Relaxed structures: MgNiSi3

One point defect at a time was put into MgNiSi3: Si-on-Mg antisite; Si vacancy (5-fold site). The perfect cell has 25 atoms. Its lattice was held, and the atoms relaxed.

MgNiSi3 (I4mm), relaxed in r2SCAN:
{"group": "I4mm", "cell": {"a": 3.814, "c": 10.171}, "sites": [["Mg", "2a", 0, 0, 0.9995], ["Ni", "2a", 0, 0, 0.5983], ["Si", "2a", 0, 0, 0.38], ["Si", "4b", 0, 0.5, 0.2233]]}

MgNiSi3 (I4mm), relaxed in PBEsol:
{"group": "I4mm", "cell": {"a": 3.801, "c": 10.218}, "sites": [["Mg", "2a", 0, 0, 0.9983], ["Ni", "2a", 0, 0, 0.598], ["Si", "2a", 0, 0, 0.3805], ["Si", "4b", 0, 0.5, 0.2237]]}

A neutral Si-on-Mg antisite in MgNiSi3 (I4mm), 25-atom cell, relaxed in r2SCAN:
25
Lattice="-1.9068 5.7204 5.0854 -5.7204 -1.9068 -5.0854 1.9068 -5.7204 5.0854" pbc="T T T"
Si -3.749 -1.929 -2.314
Si -5.673 -0.009 -2.345
Ni -5.656 -1.926 -1.032
Ni -5.569 1.825 -1.012
Ni -1.888 -1.825 -0.949
Mg -3.78 -3.85 -0.027
Mg -3.939 -0.035 0.046
Si -0.983 0.015 0.253
Si -1.94 -5.846 1.126
Si -5.765 1.91 1.193
Si -2.012 -2.105 1.276
Si -1.755 0.028 2.667
Si -1.798 -3.967 2.803
Si 0.017 -1.945 2.769
Si -5.565 0.029 2.832
Si -3.772 1.975 2.806
Si -3.813 -1.904 2.904
Ni -3.607 0.07 4.007
Ni 0.119 -3.837 4.111
Mg -1.933 -1.905 5.018
Mg -1.881 1.915 5.051
Si -0.042 -3.535 6.337
Si -0.041 0.011 6.314
Si -1.917 0.01 7.851
Si 0.104 -1.778 8.041

A neutral Si-on-Mg antisite in MgNiSi3 (I4mm), 25-atom cell, relaxed in PBEsol:
25
Lattice="-1.9007 5.7022 5.1092 -5.7022 -1.9007 -5.1092 1.9007 -5.7022 5.1092" pbc="T T T"
Si -3.742 -1.916 -2.304
Si -5.676 -0.006 -2.337
Ni -5.651 -1.918 -1.029
Ni -1.869 -1.816 -0.952
Ni -5.55 1.829 -1.01
Mg -3.774 -3.825 -0.015
Mg -3.881 -0.01 0.062
Si -0.819 0.017 0.211
Si -1.994 -5.852 1.119
Si -5.764 1.924 1.195
Si -2.001 -2.07 1.268
Si -1.767 0.025 2.677
Si -1.798 -3.943 2.801
Si 0.014 -1.941 2.797
Si -5.563 0.022 2.837
Si -3.769 1.968 2.816
Si -3.804 -1.897 2.915
Ni -3.613 0.069 4.035
Ni 0.116 -3.842 4.129
Mg -1.921 -1.889 5.058
Mg -1.889 1.889 5.107
Si -0.038 0.002 6.334
Si -0.049 -3.55 6.351
Si -1.923 0.002 7.864
Si 0.101 -1.787 8.076

A neutral Si vacancy (5-fold site) in MgNiSi3 (I4mm), 25-atom cell, relaxed in r2SCAN:
{"group": "I4", "cell": {"a": 8.527, "c": 10.171}, "sites": [["Mg", "2a", 0, 0, 0.0081], ["Mg", "8c", 0.1047, 0.2991, 0.5], ["Ni", "2a", 0, 0, 0.3794], ["Ni", "8c", 0.1008, 0.2995, 0.9049], ["Si", "4b", 0, 0.5, 0.2817], ["Si", "8c", 0.0932, 0.8116, 0.7735], ["Si", "8c", 0.1024, 0.7949, 0.2754], ["Si", "8c", 0.1102, 0.3078, 0.1233]]}

A neutral Si vacancy (5-fold site) in MgNiSi3 (I4mm), 25-atom cell, relaxed in PBEsol:
{"group": "I4", "cell": {"a": 8.5, "c": 10.218}, "sites": [["Mg", "2a", 0, 0, 0.0044], ["Mg", "8c", 0.1018, 0.2921, 0.5038], ["Ni", "2a", 0, 0, 0.3879], ["Ni", "8c", 0.099, 0.297, 0.9036], ["Si", "4b", 0, 0.5, 0.2827], ["Si", "8c", 0.0941, 0.8109, 0.7687], ["Si", "8c", 0.1031, 0.797, 0.2773], ["Si", "8c", 0.1033, 0.3051, 0.122]]}
